Relaxed point defects in Zr5Ti7O24 (Pc)

Each is one defect in a periodic cell, named by the atoms that it adds and removes. Nearby atoms may have rearranged, and its site needn't be the most stable one. Unless it was free, the lattice is the bulk crystal's, which may come from another functional.

One Ti vacancy (O96Ti27Zr20), relaxed in r2SCAN:
143
Lattice="-10.7032 0 0.0163 -16.0529 0 -10.0043 -21.4065 -14.3918 0.0326" pbc="T T T"
Zr -42.797 -13.262 -9.944
O -28.426 -7.29 -9.786
O -36.471 -7.051 -9.78
O -31.119 -7.047 -9.778
O -28.312 -2.416 -9.369
O -22.945 -2.44 -9.368
O -41.589 -11.813 -9.308
O -36.245 -11.687 -9.299
O -32.755 -9.68 -9.341
O -38.113 -9.483 -9.171
O -24.75 -4.889 -9.18
O -30.098 -4.827 -9.213
O -38.9 -11.975 -8.901
O -33.569 -12.041 -8.898
O -25.551 -2.341 -8.944
O -20.198 -2.328 -8.921
O -30.012 -9.521 -8.74
O -27.351 -4.704 -8.735
O -21.979 -4.743 -8.726
O -35.278 -9.613 -8.48
O -19.237 -0.031 -8.46
O -13.876 -0.069 -8.438
O -37.942 -14.267 -8.288
Ti -26.209 -5.973 -8.254
O -43.307 -14.296 -8.231
Ti -28.77 -8.331 -8.144
Ti -31.482 -6.046 -8.127
Zr -31.765 -10.686 -7.815
Zr -23.695 -3.643 -7.846
Zr -18.42 -3.579 -7.833
Zr -37.125 -10.698 -7.694
O -34.512 -8.745 -7.704
Ti -34.244 -13.173 -7.5
Ti -39.593 -13.139 -7.528
Ti -20.835 -1.188 -7.467
Ti -15.513 -1.181 -7.534
O -26.991 -7.37 -7.296
O -29.75 -6.995 -7.301
O -32.452 -7.215 -7.18
O -30.06 -11.889 -6.852
O -16.729 -2.405 -6.851
O -35.445 -11.953 -6.814
O -33.67 -9.548 -6.81
O -22.076 -2.372 -6.792
O -28.21 -9.48 -6.685
O -25.382 -5.175 -6.714
O -20.152 -4.848 -6.704
O -14.165 -2.512 -6.475
O -19.459 -2.357 -6.462
O -38.166 -11.954 -6.388
O -32.82 -11.917 -6.401
O -17.552 -4.773 -6.276
O -31.026 -9.566 -6.232
O -22.901 -4.743 -6.234
O -25.63 -9.622 -6.125
O -39.18 -14.083 -5.929
O -33.833 -14.079 -5.881
O -15.149 -0.15 -5.909
O -9.781 -0.092 -5.878
Ti -21.507 -8.247 -5.674
Ti -18.786 -6.01 -5.657
Ti -26.829 -8.313 -5.604
Ti -24.096 -5.881 -5.431
Zr -29.268 -10.756 -5.297
Zr -21.205 -3.646 -5.263
Zr -15.918 -3.638 -5.306
Zr -34.653 -10.815 -5.25
Ti -37.56 -13.184 -5.001
Ti -32.216 -13.144 -5.019
Zr -13.389 -1.206 -5.046
Zr -18.709 -1.126 -4.963
O -23.157 -7.377 -4.837
O -28.468 -7.339 -4.803
O -20.427 -7.057 -4.79
O -25.753 -7.043 -4.781
O -31.012 -11.912 -4.336
O -25.665 -11.947 -4.337
O -17.517 -2.613 -4.348
O -12.171 -2.594 -4.311
O -22.139 -9.553 -4.246
O -27.465 -9.545 -4.198
O -19.405 -4.852 -4.218
O -14.03 -4.804 -4.161
O -33.615 -12.073 -3.911
O -28.284 -12.077 -3.941
O -20.181 -2.363 -3.907
O -14.856 -2.385 -3.937
O -30.045 -9.61 -3.703
O -24.681 -9.632 -3.687
O -22 -4.882 -3.748
O -16.615 -4.859 -3.745
O -27.26 -14.348 -3.453
O -32.577 -14.295 -3.388
O -13.843 -0.132 -3.312
O -8.509 -0.093 -3.267
Ti -18.087 -8.364 -3.155
Ti -23.444 -8.387 -3.144
Ti -20.736 -6.061 -3.122
Ti -15.419 -6.105 -3.1
Zr -26.41 -10.715 -2.754
Zr -21.055 -10.721 -2.807
Zr -18.341 -3.699 -2.747
Zr -12.972 -3.627 -2.706
Ti -15.499 -1.213 -2.556
Ti -10.117 -1.158 -2.553
Ti -34.218 -13.219 -2.459
Ti -28.865 -13.146 -2.445
O -21.745 -7.386 -2.309
O -16.384 -7.416 -2.345
O -24.403 -7.024 -2.297
O -19.069 -7.026 -2.328
O -16.659 -2.476 -1.868
O -11.306 -2.453 -1.87
O -30.082 -11.972 -1.768
O -24.731 -11.996 -1.812
O -22.813 -9.515 -1.696
O -17.475 -9.544 -1.744
O -20.155 -4.855 -1.715
O -14.802 -4.891 -1.688
O -22.125 -11.985 -1.476
O -27.477 -12.018 -1.447
O -14.052 -2.42 -1.411
O -8.694 -2.423 -1.423
O -25.57 -9.612 -1.238
O -20.211 -9.588 -1.175
O -17.542 -4.778 -1.198
O -12.181 -4.792 -1.198
O -4.381 -0.303 -0.954
O -23.147 -14.249 -0.852
O -9.739 -0.296 -0.903
O -28.506 -14.276 -0.844
Ti -21.459 -8.359 -0.627
Ti -18.767 -6.101 -0.61
Ti -13.454 -6.038 -0.623
Ti -16.175 -8.362 -0.534
Zr -10.473 -3.569 -0.37
Zr -23.931 -10.733 -0.297
Zr -15.85 -3.623 -0.309
Zr -18.458 -10.684 -0.233
Zr -21.355 -13.162 0.021
O -17.692 -7.318 0.005
Ti -8.106 -1.203 -0.028
Ti -2.757 -1.177 -0.029
